Relaxed surfaces of MgIn3N4 (P-43m)

Miller indices refer to the conventional cell with roughly a = 4.9 Å. A slab's termination, or an adsorbate's site, needn't be the most stable one. Unless it was free, the lattice is the bulk crystal's, which may come from another functional.

A (111) slab (12 In, 4 Mg and 16 N atoms), relaxed in r2SCAN+rVV10 with the first 16 atoms held:
32
Lattice="6.9564 0 0 3.4782 6.0245 0 0 0 23.6129" pbc="T T F"
N 6.956 4.016 10.01
N 1.774 1.024 10.067
N 5.182 1.024 10.067
N 3.478 3.976 10.067
Mg 3.478 2.008 10.763
In 6.956 2.008 10.763
In 5.217 5.02 10.763
In 8.696 5.02 10.763
N 3.478 2.008 12.85
N 6.956 1.968 12.907
N 5.182 5.041 12.907
N 8.731 5.041 12.907
Mg 0 0 13.603
In 3.478 0 13.603
In 1.739 3.012 13.603
In 5.217 3.012 13.603
N 0 0 7.409
N 5.264 3.039 7.469
N 8.649 3.039 7.469
N 6.956 5.97 7.469
In 1.755 1.013 7.886
In 5.202 1.013 7.886
In 3.478 3.998 7.886
Mg 6.956 4.016 7.891
N 0 0 15.816
N 5.269 3.042 15.941
N 8.644 3.042 15.941
N 6.956 5.965 15.941
In 1.748 1.009 16.29
In 5.208 1.009 16.29
In 3.478 4.006 16.29
Mg 6.956 4.016 16.257

A (221) slab (21 In, 7 Mg and 28 N atoms), relaxed in r2SCAN+rVV10 with the first 20 atoms held:
56
Lattice="6.9564 0 0 3.4782 10.4347 0 0 0 25.3994" pbc="T T F"
In 3.478 2.319 10.851
Mg 6.956 2.319 10.851
N 3.478 8.684 11.219
N 6.956 8.66 11.286
In 5.217 9.855 11.671
In 8.696 9.855 11.671
N 5.252 5.82 12.089
N 8.66 5.82 12.089
In 3.478 6.956 12.491
Mg 6.956 6.956 12.491
N 3.478 2.863 12.925
N 6.956 2.887 12.859
In 1.739 4.058 13.31
In 5.217 4.058 13.31
N 1.774 0.023 13.729
N 5.182 0.023 13.729
Mg 3.478 1.159 14.13
In 6.956 1.159 14.13
N 6.956 7.524 14.499
N 3.478 7.501 14.565
N 1.809 2.539 7.255
N 5.148 2.539 7.255
In 6.956 3.302 7.715
Mg 3.478 3.476 7.661
N 6.956 9.975 8.156
In 1.75 0.683 8.32
In 5.206 0.683 8.32
N 3.478 9.995 8.254
N 5.164 7.07 9.012
N 8.749 7.07 9.012
In 6.956 8.131 9.165
Mg 3.478 8.18 9.156
N 3.478 4.07 9.591
N 6.956 4.056 9.683
In 5.211 5.248 10.032
In 8.702 5.248 10.032
N 1.7 1.197 10.463
N 5.256 1.197 10.463
In 5.212 8.666 14.888
In 8.701 8.666 14.888
N 1.782 4.68 15.388
N 5.174 4.68 15.388
Mg 3.478 5.778 15.771
In 6.956 5.795 15.758
N 3.478 1.721 16.275
N 6.956 1.706 16.374
In 1.735 2.885 16.38
In 5.221 2.885 16.38
N 5.161 9.243 17.125
N 8.752 9.243 17.125
Mg 3.478 10.304 17.187
In 6.956 10.254 17.159
N 3.478 6.193 17.823
N 6.956 6.237 17.899
In 5.188 7.269 17.989
In 8.725 7.269 17.989

A (110) slab (9 In, 3 Mg and 12 N atoms), relaxed in r2SCAN+rVV10 with the first 8 atoms held:
24
Lattice="4.919 0 0 0 6.9564 0 0 0 23.0707" pbc="T T F"
N 1.205 3.478 10.648
N 1.205 0 10.718
In 2.459 1.739 10.683
In 2.459 5.217 10.683
Mg 0 0 12.422
N 3.714 1.704 12.422
In 0 3.478 12.422
N 3.714 5.252 12.422
N 1.269 0 7.152
N 1.233 3.478 7.233
In 2.295 1.758 7.38
In 2.295 5.198 7.38
In 4.918 0 8.932
N 3.738 1.775 8.923
Mg 4.91 3.478 8.92
N 3.738 5.181 8.923
N 1.236 0 14.129
In 2.467 1.757 14.186
N 1.21 3.478 14.219
In 2.467 5.199 14.186
In 4.717 0 15.679
Mg 4.838 3.478 15.78
N 3.806 1.803 15.867
N 3.806 5.154 15.867

A (331) slab (30 In, 10 Mg and 40 N atoms), relaxed in r2SCAN+rVV10 with the first 32 atoms held:
80
Lattice="6.9564 0 0 3.4782 15.1612 0 0 0 25.9013" pbc="T T F"
In 3.478 3.192 10.832
Mg 6.956 3.192 10.832
In 5.217 10.772 10.832
In 8.696 10.772 10.832
N 3.478 14.347 11.638
N 1.704 6.807 11.684
N 5.252 6.807 11.684
N 6.956 14.331 11.707
In 1.739 0.399 11.96
In 5.217 0.399 11.96
In 3.478 7.98 11.96
Mg 6.956 7.98 11.96
N 3.478 3.958 12.835
N 6.956 3.974 12.767
N 5.252 11.595 12.812
N 8.66 11.595 12.812
In 1.739 5.187 13.089
In 5.217 5.187 13.089
In 3.478 12.767 13.089
Mg 6.956 12.767 13.089
N 1.774 1.221 13.941
N 5.182 1.221 13.941
N 6.956 8.761 13.895
N 3.478 8.745 13.964
Mg 3.478 2.394 14.217
In 6.956 2.394 14.217
In 5.217 9.974 14.217
In 8.696 9.974 14.217
N 6.956 13.549 15.024
N 1.774 6.009 15.069
N 5.182 6.009 15.069
N 3.478 13.533 15.092
N 1.806 3.011 7.235
N 5.151 3.011 7.235
Mg 3.478 3.99 7.529
In 6.956 3.831 7.611
N 1.806 7.687 8.343
N 5.15 7.687 8.343
N 3.478 0.128 8.459
In 1.749 1.283 8.496
In 5.208 1.283 8.496
N 6.956 0.154 8.555
In 6.956 8.525 8.731
Mg 3.478 8.673 8.676
N 3.478 4.797 9.381
N 6.956 4.81 9.479
N 5.166 12.492 9.64
N 8.747 12.492 9.64
Mg 3.478 13.608 9.65
In 1.76 6.014 9.689
In 5.197 6.014 9.689
In 6.956 13.566 9.662
N 3.478 9.564 10.495
N 1.7 2.036 10.568
N 5.256 2.036 10.568
N 6.956 9.549 10.579
Mg 3.478 7.171 15.345
In 6.956 7.196 15.346
In 5.213 14.723 15.291
In 8.699 14.723 15.291
N 5.179 10.785 16.217
N 8.734 10.785 16.217
N 3.478 3.18 16.288
In 1.733 4.339 16.257
In 5.223 4.339 16.257
N 6.956 3.172 16.39
Mg 3.478 11.909 16.483
In 6.956 11.919 16.465
N 3.478 7.929 17.297
N 1.682 0.386 17.441
N 5.274 0.386 17.441
In 3.478 1.389 17.376
Mg 6.956 1.442 17.402
N 6.956 7.949 17.393
In 5.195 9.021 17.389
In 8.718 9.021 17.389
N 3.478 12.617 18.449
N 6.956 12.658 18.524
In 5.192 13.68 18.513
In 8.72 13.68 18.513

A (110) slab (18 In, 6 Mg and 24 N atoms), relaxed in r2SCAN+rVV10:
48
Lattice="6.9564 0 0 0 9.8379 0 0 0 24.8449" pbc="T T F"
N 0 8.554 7.116
N 3.478 8.567 7.138
In 1.753 7.551 7.36
In 5.204 7.551 7.36
Mg 3.478 0.049 8.744
In 0 0.054 8.838
N 1.788 6.039 8.861
N 5.168 6.039 8.861
N 1.787 1.093 9.084
N 5.169 1.093 9.084
Mg 3.478 4.994 9.184
In 0 5.044 9.25
N 3.478 8.672 10.542
N 0 8.623 10.649
In 1.747 2.418 10.704
In 5.21 2.418 10.704
N 3.478 3.683 10.695
In 1.755 7.414 10.679
In 5.202 7.414 10.679
N 0 3.668 10.795
N 1.703 6.11 12.362
N 5.253 6.11 12.362
Mg 0 9.833 12.351
In 3.478 9.821 12.37
N 1.703 1.191 12.483
N 5.253 1.191 12.483
Mg 0 4.914 12.494
In 3.478 4.902 12.475
N 0 8.587 14.05
In 1.747 7.337 14.141
In 5.21 7.337 14.141
In 1.755 2.495 14.166
In 5.202 2.495 14.166
N 0 3.704 14.196
N 3.478 8.602 14.15
N 3.478 3.754 14.303
In 0 0.125 15.595
Mg 3.478 0.076 15.661
N 1.787 6.012 15.761
N 5.169 6.012 15.761
N 1.788 1.12 15.984
N 5.168 1.12 15.984
In 0 4.973 16.007
Mg 3.478 4.968 16.1
In 1.753 2.632 17.485
In 5.204 2.632 17.485
N 0 3.635 17.729
N 3.478 3.648 17.707
